Relaxed point defects in ScReIr6 (Fm-3m)

Each is one defect in a periodic cell, named by the atoms that it adds and removes. Nearby atoms may have rearranged, and its site needn't be the most stable one. Unless it was free, the lattice is the bulk crystal's, which may come from another functional.

Cu in place of one Sc atom (CuIr36Re6Sc5), relaxed in r2SCAN:
48
Lattice="7.7481 3.874 -3.874 3.874 -7.7481 -3.874 -7.7481 3.874 -3.874" pbc="T T T"
Ir 0.005 -1.933 -9.683
Ir 3.879 -1.904 -9.713
Ir 1.97 0.002 -9.713
Sc 0.005 -0.013 -7.761
Cu -3.87 -3.872 -7.747
Re 0.008 -3.872 -7.745
Sc 3.88 -3.871 -7.746
Re 7.751 -3.87 -7.748
Ir -1.96 -1.964 -7.747
Ir 1.952 -1.935 -7.748
Ir 5.809 -1.933 -7.744
Re 3.88 0.004 -7.741
Ir -1.932 1.939 -7.746
Ir 1.945 1.932 -7.748
Re 0.005 3.872 -7.748
Ir 0.005 -5.809 -5.809
Ir 3.879 -5.838 -5.779
Ir -1.958 -3.872 -5.836
Ir 1.949 -3.869 -5.808
Ir 5.807 -3.873 -5.81
Ir -3.869 -1.961 -5.836
Ir 0.007 -1.937 -5.818
Ir 3.879 -1.925 -5.8
Ir 7.752 -1.943 -5.813
Ir -5.806 0.003 -5.809
Ir -1.934 0.001 -5.818
Ir 1.942 0.003 -5.809
Ir 5.819 0.005 -5.801
Ir -3.867 1.948 -5.806
Ir 0.005 1.931 -5.818
Ir 3.878 1.943 -5.801
Ir -1.921 3.878 -5.808
Ir 1.935 3.875 -5.811
Ir 1.969 -5.835 -3.873
Sc 0.005 -3.871 -3.872
Re 3.878 -3.867 -3.872
Ir -1.932 -1.934 -3.872
Ir 1.94 -1.925 -3.87
Sc -3.869 0.002 -3.874
Re 0.005 0.002 -3.876
Sc 3.879 0.018 -3.856
Ir -1.924 1.939 -3.874
Ir 1.933 1.941 -3.871
Ir -5.832 1.967 -3.872
Ir 5.844 1.971 -3.871
Ir 0.005 -1.907 -1.908
Ir -1.906 0.004 -1.908
Ir 1.915 0.004 -1.904

Cu in place of one Re atom (CuIr36Re5Sc6), relaxed in r2SCAN:
48
Lattice="7.7481 3.874 -3.874 3.874 -7.7481 -3.874 -7.7481 3.874 -3.874" pbc="T T T"
Ir 0.005 -1.927 -9.678
Ir 7.744 -1.93 -9.675
Ir 1.937 0 -9.685
Ir 3.87 1.927 -9.693
Ir 1.944 3.869 -9.677
Ir 1.935 -1.954 -7.754
Ir 1.947 1.942 -7.755
Ir -1.937 -1.937 -7.748
Ir 5.811 -1.937 -7.748
Sc 0.003 0.004 -7.73
Re 3.874 0.032 -7.716
Ir 5.788 1.907 -7.749
Re 0 3.874 -7.748
Ir 1.944 5.803 -7.743
Ir 3.874 -5.788 -5.788
Ir -1.935 -3.88 -5.828
Ir 1.937 -3.874 -5.811
Ir 5.809 -3.868 -5.794
Ir 0 -1.96 -5.834
Ir 3.879 -1.944 -5.821
Ir 7.748 -1.93 -5.804
Ir -1.961 0.001 -5.839
Ir 1.961 -0.001 -5.841
Ir 5.801 -0.007 -5.806
Ir -3.874 1.937 -5.811
Ir 3.874 1.937 -5.811
Ir 7.747 1.914 -5.789
Ir 0.001 1.96 -5.834
Ir -1.944 3.879 -5.819
Ir 1.947 3.881 -5.816
Ir 5.788 3.875 -5.781
Ir 0 5.804 -5.818
Ir 1.939 -5.794 -3.868
Sc -0.003 -3.856 -3.87
Re 3.874 -3.875 -3.875
Ir 1.961 -1.965 -3.873
Ir 5.804 -1.929 -3.879
Sc -3.844 0.004 -3.878
Cu 0 0 -3.874
Sc 3.844 -0.004 -3.87
Ir 5.801 1.932 -3.867
Ir -1.961 1.965 -3.875
Ir 1.961 1.967 -3.873
Re 3.874 3.842 -3.906
Re -3.874 3.875 -3.874
Sc 0.003 3.856 -3.878
Ir 1.961 -0.001 -1.909
Sc -0.003 -0.004 -0.018

Cu in place of one Ir atom (CuIr35Re6Sc6), relaxed in r2SCAN:
48
Lattice="7.7481 3.874 -3.874 3.874 -7.7481 -3.874 -7.7481 3.874 -3.874" pbc="T T T"
Ir 0 -1.928 -9.677
Ir 3.873 -1.932 -9.682
Ir 1.934 0.002 -9.668
Ir 5.815 0 -9.667
Sc -3.874 -3.871 -7.745
Ir -1.934 -1.92 -7.746
Ir 1.936 -1.943 -7.744
Ir 5.813 -1.943 -7.747
Sc 0 0 -7.748
Re 3.874 -0.006 -7.742
Ir 1.934 1.92 -7.75
Ir 5.815 1.918 -7.748
Re 0.012 3.874 -7.743
Ir 0 -5.803 -5.803
Ir 3.875 -5.808 -5.806
Ir 1.935 -3.873 -5.817
Ir 5.812 -3.87 -5.817
Cu -3.874 -1.937 -5.811
Ir -0.022 -1.936 -5.812
Ir 3.874 -1.937 -5.811
Ir 7.77 -1.938 -5.81
Ir -1.934 -0.002 -5.828
Ir 1.936 -0.004 -5.805
Ir 5.813 -0.001 -5.805
Ir -3.873 1.932 -5.814
Ir 0 1.928 -5.82
Ir 3.873 1.934 -5.816
Ir -1.937 3.874 -5.811
Ir 1.932 3.87 -5.816
Ir 1.933 -5.792 -3.874
Sc 0 -3.874 -3.874
Re 3.874 -3.868 -3.88
Ir 1.935 -1.931 -3.875
Ir 5.812 -1.931 -3.878
Sc -3.874 -0.003 -3.877
Re -0.012 0.005 -3.874
Sc 3.874 0.004 -3.87
Ir -5.811 1.937 -3.874
Ir -1.932 1.933 -3.878
Ir 1.937 1.937 -3.874
Ir 5.806 1.941 -3.87
Re -3.886 3.874 -3.879
Sc 0 3.87 -3.878
Re 3.886 3.869 -3.874
Ir 1.933 -3.874 -1.956
Ir 0 -1.945 -1.945
Ir -1.937 0 -1.937
Ir 1.942 0.004 -1.933
